Relaxed structures from a DFT study of CH3NHCH2 adsorbed on Ni(111)

They can include metastable forms and reference structures, such as a clean host or a free molecule. Learned potentials proposed many of the starting structures, and made any amorphous part.

A slab (C2H6NNi64, net moment 38.8 μB), relaxed in rev-vdW-DF2 with the first 32 atoms held:
73
Lattice="9.8909 0 0 -4.9455 8.5658 0 0 0 22.5" pbc="T T F"
Ni 0 0 6
Ni 2.473 0 6
Ni 4.946 0 6
Ni 7.418 0 6
Ni -1.236 2.141 6
Ni 1.236 2.141 6
Ni 3.709 2.141 6
Ni 6.182 2.141 6
Ni -2.473 4.283 6
Ni 0 4.283 6
Ni 2.473 4.283 6
Ni 4.946 4.283 6
Ni -3.709 6.424 6
Ni -1.236 6.424 6
Ni 1.236 6.424 6
Ni 3.709 6.424 6
Ni 0 1.428 8.019
Ni 2.473 1.428 8.019
Ni 4.946 1.428 8.019
Ni 7.418 1.428 8.019
Ni -1.236 3.569 8.019
Ni 1.236 3.569 8.019
Ni 3.709 3.569 8.019
Ni 6.182 3.569 8.019
Ni -2.473 5.71 8.019
Ni 0 5.71 8.019
Ni 2.473 5.71 8.019
Ni 4.946 5.71 8.019
Ni -3.709 7.852 8.019
Ni -1.236 7.852 8.019
Ni 1.236 7.852 8.019
Ni 3.709 7.852 8.019
Ni 1.238 0.712 10.039
Ni 3.717 0.714 10.024
Ni 6.188 0.716 10.023
Ni 8.664 0.718 10.05
Ni 2.462 2.845 10.049
Ni 4.949 2.858 10.024
Ni -1.233 4.992 10.022
Ni 1.244 4.991 10.023
Ni 3.714 4.997 10.03
Ni 6.182 4.996 10.023
Ni -2.469 7.133 10.022
Ni 0.008 7.135 10.031
Ni 2.483 7.135 10.022
Ni 4.949 7.155 10.049
Ni -0.001 2.844 10.053
Ni 7.436 2.846 10.05
Ni 3.728 2.14 12.025
Ni 6.164 2.142 12.017
Ni -2.481 4.301 12.014
Ni 0.014 4.313 11.999
Ni 2.479 4.283 12.027
Ni 4.946 4.286 12.029
Ni -3.699 6.418 12.023
Ni -1.225 6.421 12.027
Ni 1.248 6.42 12.031
Ni 3.716 6.427 12.026
Ni -2.423 8.539 12.004
Ni 2.452 8.539 11.997
Ni 0.011 8.561 12.03
Ni 0.037 0.011 12.114
Ni 1.265 2.117 12.093
Ni 8.613 2.168 12.137
C 0.28 1.185 13.769
H 1.142 1.813 14.096
N -0.974 1.889 14.061
H 0.364 0.217 14.303
H 8.197 1.221 14.36
H -0.173 3.755 14.623
C -0.898 3.021 15.004
H -1.882 3.504 15.062
H -0.583 2.674 16.003

A slab (C2H6NNi64, net moment 38.7 μB), relaxed in rev-vdW-DF2 with the first 32 atoms held:
73
Lattice="9.8909 0 0 -4.9455 8.5658 0 0 0 22.5" pbc="T T F"
Ni 0 0 6
Ni 2.473 0 6
Ni 4.946 0 6
Ni 7.418 0 6
Ni -1.236 2.141 6
Ni 1.236 2.141 6
Ni 3.709 2.141 6
Ni 6.182 2.141 6
Ni -2.473 4.283 6
Ni 0 4.283 6
Ni 2.473 4.283 6
Ni 4.946 4.283 6
Ni -3.709 6.424 6
Ni -1.236 6.424 6
Ni 1.236 6.424 6
Ni 3.709 6.424 6
Ni 0 1.428 8.019
Ni 2.473 1.428 8.019
Ni 4.946 1.428 8.019
Ni 7.418 1.428 8.019
Ni -1.236 3.569 8.019
Ni 1.236 3.569 8.019
Ni 3.709 3.569 8.019
Ni 6.182 3.569 8.019
Ni -2.473 5.71 8.019
Ni 0 5.71 8.019
Ni 2.473 5.71 8.019
Ni 4.946 5.71 8.019
Ni -3.709 7.852 8.019
Ni -1.236 7.852 8.019
Ni 1.236 7.852 8.019
Ni 3.709 7.852 8.019
Ni 1.242 0.708 10.029
Ni 3.712 0.711 10.031
Ni 6.181 0.712 10.025
Ni 8.66 0.706 10.03
Ni 0.005 2.852 10.031
Ni 2.48 2.852 10.027
Ni 7.421 2.852 10.023
Ni -1.232 4.997 10.019
Ni 1.244 4.997 10.026
Ni 3.725 4.988 10.045
Ni -2.482 7.125 10.05
Ni -0.001 7.137 10.028
Ni 2.477 7.135 10.02
Ni 4.963 7.127 10.04
Ni 4.951 2.872 10.061
Ni 6.178 4.995 10.054
Ni 0.004 0.002 12.021
Ni 7.415 0 12.027
Ni -1.226 2.131 12.029
Ni 1.241 2.135 12.03
Ni 3.705 2.13 12.025
Ni 6.197 2.12 12.013
Ni -2.43 4.261 11.994
Ni 0.011 4.278 12.026
Ni 2.458 4.276 12.013
Ni -1.226 6.422 12.019
Ni 1.234 6.423 12.028
Ni 3.68 6.45 11.989
Ni -2.472 8.558 12.028
Ni 0.001 8.563 12.03
Ni 4.95 4.278 12.173
Ni 6.179 6.402 12.179
C 5.915 5.87 14.036
N 5.064 4.673 14.109
H 4.101 4.938 14.349
H -2.99 5.654 14.47
H 5.445 6.733 14.531
H 6.526 3.273 14.694
H 4.84 2.756 14.958
C 5.53 3.607 15.02
H 5.585 3.983 16.055

A slab (C2H6NNi64, net moment 38.8 μB), relaxed in rev-vdW-DF2 with the first 32 atoms held:
73
Lattice="9.8909 0 0 -4.9455 8.5658 0 0 0 22.5" pbc="T T F"
Ni 0 0 6
Ni 2.473 0 6
Ni 4.946 0 6
Ni 7.418 0 6
Ni -1.236 2.141 6
Ni 1.236 2.141 6
Ni 3.709 2.141 6
Ni 6.182 2.141 6
Ni -2.473 4.283 6
Ni 0 4.283 6
Ni 2.473 4.283 6
Ni 4.946 4.283 6
Ni -3.709 6.424 6
Ni -1.236 6.424 6
Ni 1.236 6.424 6
Ni 3.709 6.424 6
Ni 0 1.428 8.019
Ni 2.473 1.428 8.019
Ni 4.946 1.428 8.019
Ni 7.418 1.428 8.019
Ni -1.236 3.569 8.019
Ni 1.236 3.569 8.019
Ni 3.709 3.569 8.019
Ni 6.182 3.569 8.019
Ni -2.473 5.71 8.019
Ni 0 5.71 8.019
Ni 2.473 5.71 8.019
Ni 4.946 5.71 8.019
Ni -3.709 7.852 8.019
Ni -1.236 7.852 8.019
Ni 1.236 7.852 8.019
Ni 3.709 7.852 8.019
Ni 1.244 0.709 10.022
Ni 3.716 0.706 10.026
Ni 6.188 0.704 10.027
Ni 8.655 0.709 10.017
Ni 0.006 2.852 10.032
Ni 2.482 2.854 10.03
Ni 4.951 2.854 10.024
Ni 7.419 2.853 10.025
Ni -1.231 4.995 10.027
Ni 1.243 4.996 10.028
Ni 3.715 5.007 10.038
Ni 6.186 5.01 10.05
Ni 0.007 7.134 10.03
Ni -2.483 7.126 10.058
Ni 2.495 7.127 10.052
Ni 4.952 7.128 10.052
Ni -0.003 0.041 11.987
Ni 2.486 0.012 12.015
Ni 7.422 0 12.02
Ni -1.233 2.143 12.027
Ni 1.244 2.144 12.031
Ni 3.714 2.129 12.028
Ni 6.189 2.131 12.026
Ni 4.943 4.239 11.998
Ni -2.454 4.264 12.011
Ni 0.008 4.28 12.03
Ni 2.469 4.274 12.018
Ni -1.219 6.418 12.023
Ni 1.245 6.42 12.028
Ni 0.007 8.56 12.03
Ni -3.7 6.423 12.173
Ni 3.736 6.411 12.175
C 4.332 6.286 14.029
N 5.784 6.503 14.107
H -3.912 7.484 14.339
H 4.085 5.296 14.437
H 3.771 7.078 14.548
H 6.373 4.572 14.711
C 6.521 5.613 15.029
H -2.299 5.847 14.974
H 6.153 5.742 16.061
